Relaxed structures: Imma MgB7(010) on Pnma LaLuO3(001)

1 cell of MgB7(010) on 1 of LaLuO3(001), with [100] along [100]; the film is strained by +2.5% and +0.0% in the plane and −0.4% along its normal. The learned potential PET-MAD placed the film on the substrate, for up to three pairs of terminations. DFT then relaxed up to 6 Å on each side of the interface, with the rest of the substrate held and the rest of the film rigid, and the same atoms of each slab alone.

The interface (112 B, 14 La, 14 Lu, 16 Mg and 42 O atoms), relaxed in r2SCAN+rVV10:
198
Lattice="5.9562 0 0 0 8.2952 0 0 0 53.76" pbc="T T F"
O 2.163 0.174 6.56
O 2.163 3.971 6.56
O 0.392 6.22 6.956
La 2.839 6.222 7.141
La 3.184 2.075 7.313
Lu 0.202 4.17 7.432
Lu 0.203 8.272 7.436
O 5.607 2.073 7.645
O 4.219 4.7 8.495
O 4.22 7.737 8.496
O 1.04 4.445 9.31
O 1.039 7.994 9.314
O 2.705 2.074 9.57
La 5.629 6.217 10.137
Lu 3 4.162 10.235
Lu 3 8.28 10.235
La 0.314 2.074 10.363
O 3.257 6.222 10.941
O 4.749 0.563 11.416
O 4.751 3.589 11.414
O 1.803 0.511 12.017
O 1.803 3.636 12.017
O 0.281 6.221 12.475
Lu 0 0 13.148
La 3.267 2.074 13.068
Lu 0 4.148 13.148
La 2.689 6.221 13.227
O 5.675 2.074 13.82
O 4.153 4.659 14.278
O 4.153 7.784 14.278
O 1.175 4.659 14.906
O 1.175 7.784 14.906
O 2.696 2.074 15.364
Lu 2.978 0 16.037
Lu 2.978 4.148 16.037
La 5.667 6.221 15.957
La 0.289 2.074 16.116
O 3.26 6.221 16.709
O 4.781 0.511 17.167
O 4.781 3.636 17.167
O 1.803 0.511 17.795
O 1.803 3.636 17.795
O 0.281 6.221 18.253
La 3.267 2.074 18.846
Lu 0 0 18.925
Lu 0 4.148 18.925
La 2.689 6.221 19.005
O 5.675 2.074 19.598
O 4.153 4.659 20.056
O 4.153 7.784 20.056
O 1.251 4.654 20.639
O 1.238 7.796 20.661
O 2.726 2.06 21.189
La 5.653 6.209 21.653
Lu 2.998 0.009 21.859
La 0.307 2.068 21.861
Lu 2.993 4.125 21.855
O 5.007 3.902 22.621
O 3.199 6.213 22.567
O 4.999 0.206 22.686
O 1.8 3.56 23.634
O 1.9 0.444 23.769
O 0.323 6.21 24.112
Lu 5.822 4.159 24.513
Lu 5.859 8.254 24.538
La 2.63 6.285 24.788
O 5.29 2.056 24.859
La 2.785 2.176 25.264
O 3.983 4.546 25.515
O 4.213 7.809 25.924
Mg 5.769 1.903 26.673
B 1.224 4.045 27.314
Mg 4.263 4.937 27.34
B 4.222 7.811 27.36
B 1.301 0.711 27.581
B 4.201 2.772 28.034
B 4.209 1.091 28.231
B 1.301 2.383 28.221
B 2.724 0.091 28.251
B 5.745 0.086 28.258
B 2.668 3.472 28.303
B 5.793 3.48 28.348
B 2.154 5.212 28.437
B 0.35 5.218 28.454
B 3.26 6.7 28.452
B 5.202 6.704 28.46
B 3.286 1.046 29.768
B 5.176 1.045 29.77
B 0.332 2.509 29.796
B 2.182 2.514 29.787
B 2.718 4.24 29.93
B 5.744 4.236 29.949
B 2.746 7.636 29.911
B 5.714 7.639 29.915
B 1.254 5.316 29.977
B 4.229 6.582 29.958
B 4.229 4.84 30.582
B 1.252 7.042 30.592
B 1.252 3.675 30.847
B 4.229 8.204 30.834
Mg 1.25 0.825 31.709
Mg 4.232 2.767 31.712
Mg 2.74 5.942 31.712
Mg 5.716 5.946 31.711
B 1.251 3.71 32.576
B 4.229 8.177 32.577
B 4.23 4.823 32.832
B 1.25 7.065 32.829
B 2.725 4.244 33.494
B 5.734 4.244 33.494
B 1.25 5.326 33.454
B 4.23 6.56 33.459
B 2.753 7.642 33.496
B 5.704 7.643 33.496
B 3.3 1.058 33.625
B 5.157 1.06 33.623
B 0.322 2.533 33.62
B 2.179 2.532 33.621
B 0.324 5.204 34.983
B 2.179 5.205 34.984
B 3.299 6.683 34.989
B 5.158 6.681 34.987
B 2.755 0.097 35.113
B 5.702 0.099 35.114
B 2.726 3.493 35.111
B 5.732 3.495 35.113
B 4.228 1.179 35.153
B 1.252 2.413 35.15
B 1.251 0.674 35.777
B 4.229 2.919 35.78
B 1.252 4.028 36.032
B 4.228 7.859 36.033
Mg 2.738 1.798 36.896
Mg 5.718 1.795 36.897
Mg 4.228 4.973 36.894
Mg 1.254 6.915 36.897
B 1.251 4.029 37.762
B 4.229 7.858 37.761
B 1.252 0.675 38.016
B 4.228 2.917 38.013
B 4.228 1.178 38.639
B 1.252 2.412 38.644
B 2.756 0.096 38.678
B 5.703 0.097 38.679
B 2.726 3.495 38.681
B 5.731 3.494 38.681
B 0.322 5.205 38.809
B 2.179 5.207 38.808
B 3.3 6.681 38.805
B 5.157 6.68 38.806
B 3.302 1.056 40.167
B 5.157 1.058 40.169
B 0.321 2.535 40.174
B 2.18 2.534 40.172
B 2.724 4.246 40.299
B 5.733 4.244 40.298
B 1.25 5.326 40.337
B 4.23 6.561 40.335
B 2.754 7.643 40.298
B 5.704 7.641 40.296
B 4.229 4.822 40.962
B 1.251 7.067 40.964
B 1.25 3.711 41.218
B 4.23 8.175 41.217
Mg 1.25 0.825 42.079
Mg 4.232 2.767 42.081
Mg 2.74 5.942 42.081
Mg 5.716 5.946 42.081
B 1.251 3.693 42.944
B 4.229 8.202 42.937
B 4.229 4.831 43.159
B 1.248 7.059 43.153
B 2.729 4.244 43.841
B 5.732 4.247 43.845
B 1.249 5.313 43.788
B 4.227 6.569 43.799
B 2.756 7.647 43.822
B 5.695 7.646 43.839
B 3.288 1.071 43.964
B 5.161 1.072 43.98
B 0.313 2.53 43.992
B 2.183 2.529 43.985
B 0.293 5.209 45.304
B 2.197 5.212 45.301
B 3.292 6.665 45.309
B 5.156 6.662 45.318
B 2.751 0.094 45.458
B 5.683 0.092 45.491
B 2.715 3.505 45.501
B 5.741 3.501 45.5
B 4.236 1.128 45.573
B 1.225 2.45 45.578
B 4.25 2.834 45.892
B 1.219 0.756 46.025
B 1.258 4.079 46.32
B 4.204 7.825 46.285
Mg 1.259 6.896 46.714
Mg 2.72 1.8 47.253

The strained slab of Imma MgB7(010) alone (112 B and 16 Mg atoms), relaxed in r2SCAN+rVV10:
128
Lattice="5.9562 0 0 0 8.2952 0 0 0 34.56" pbc="T T F"
Mg 5.751 2.935 6.446
Mg 2.862 3.527 6.352
B 1.224 4.092 7.86
B 4.201 2.841 8.127
B 4.195 7.825 8.092
B 1.218 0.795 8.289
B 4.198 1.171 8.586
B 1.226 2.477 8.596
B 2.718 0.11 8.674
B 5.676 0.102 8.664
B 2.696 3.503 8.7
B 5.708 3.519 8.698
B 0.279 5.239 8.847
B 2.17 5.236 8.848
B 3.238 6.631 8.846
B 5.165 6.631 8.845
B 5.139 1.07 10.149
B 3.267 1.07 10.154
B 0.288 2.531 10.152
B 2.162 2.529 10.155
B 2.704 4.249 10.313
B 5.703 4.252 10.313
B 2.723 7.643 10.316
B 5.683 7.642 10.314
B 1.225 5.319 10.357
B 4.202 6.57 10.362
B 4.203 4.84 10.983
B 1.225 7.049 10.977
B 1.226 3.664 11.215
B 4.204 8.218 11.201
Mg 1.224 0.825 12.091
Mg 4.206 2.767 12.094
Mg 2.714 5.942 12.094
Mg 5.69 5.946 12.093
B 1.225 3.71 12.958
B 4.203 8.177 12.959
B 4.204 4.823 13.213
B 1.224 7.065 13.21
B 1.224 5.326 13.836
B 4.204 6.56 13.841
B 2.699 4.244 13.876
B 5.708 4.244 13.876
B 2.727 7.642 13.878
B 5.678 7.643 13.878
B 3.274 1.058 14.006
B 5.132 1.06 14.005
B 0.296 2.533 14.002
B 2.154 2.532 14.003
B 0.298 5.204 15.364
B 2.153 5.205 15.366
B 3.273 6.683 15.371
B 5.132 6.681 15.369
B 2.729 0.097 15.495
B 5.676 0.099 15.496
B 4.202 1.179 15.534
B 1.226 2.413 15.532
B 2.7 3.493 15.493
B 5.706 3.495 15.495
B 1.225 0.674 16.159
B 4.203 2.919 16.162
B 1.226 4.028 16.414
B 4.202 7.859 16.415
Mg 2.712 1.798 17.278
Mg 5.692 1.795 17.279
Mg 4.202 4.973 17.276
Mg 1.228 6.915 17.278
B 1.225 4.029 18.143
B 4.204 7.858 18.142
B 1.226 0.675 18.398
B 4.202 2.917 18.395
B 4.202 1.178 19.021
B 1.226 2.412 19.026
B 2.73 0.096 19.06
B 5.677 0.097 19.06
B 2.7 3.495 19.063
B 5.705 3.494 19.063
B 0.296 5.205 19.191
B 2.154 5.207 19.19
B 3.274 6.681 19.187
B 5.132 6.68 19.188
B 3.276 1.056 20.549
B 5.131 1.058 20.551
B 0.295 2.535 20.555
B 2.154 2.534 20.554
B 2.698 4.246 20.68
B 5.707 4.244 20.68
B 1.224 5.326 20.719
B 4.204 6.561 20.717
B 2.728 7.643 20.679
B 5.678 7.641 20.678
B 4.203 4.822 21.343
B 1.225 7.067 21.346
B 1.224 3.711 21.6
B 4.205 8.175 21.599
Mg 1.224 0.825 22.46
Mg 4.206 2.767 22.463
Mg 2.714 5.942 22.463
Mg 5.69 5.946 22.462
B 1.225 3.693 23.326
B 4.203 8.202 23.319
B 4.204 4.831 23.54
B 1.222 7.059 23.535
B 2.703 4.244 24.223
B 5.706 4.247 24.227
B 1.223 5.313 24.17
B 4.201 6.569 24.18
B 2.73 7.647 24.204
B 5.669 7.646 24.221
B 3.262 1.071 24.346
B 5.135 1.072 24.362
B 0.287 2.53 24.374
B 2.158 2.529 24.366
B 0.267 5.209 25.685
B 2.171 5.212 25.682
B 3.266 6.665 25.691
B 5.13 6.662 25.7
B 2.725 0.094 25.84
B 5.657 0.092 25.873
B 2.689 3.505 25.883
B 5.715 3.501 25.881
B 4.21 1.128 25.955
B 1.199 2.45 25.959
B 4.225 2.834 26.274
B 1.193 0.756 26.407
B 1.232 4.079 26.702
B 4.178 7.825 26.667
Mg 1.233 6.896 27.096
Mg 2.694 1.8 27.635
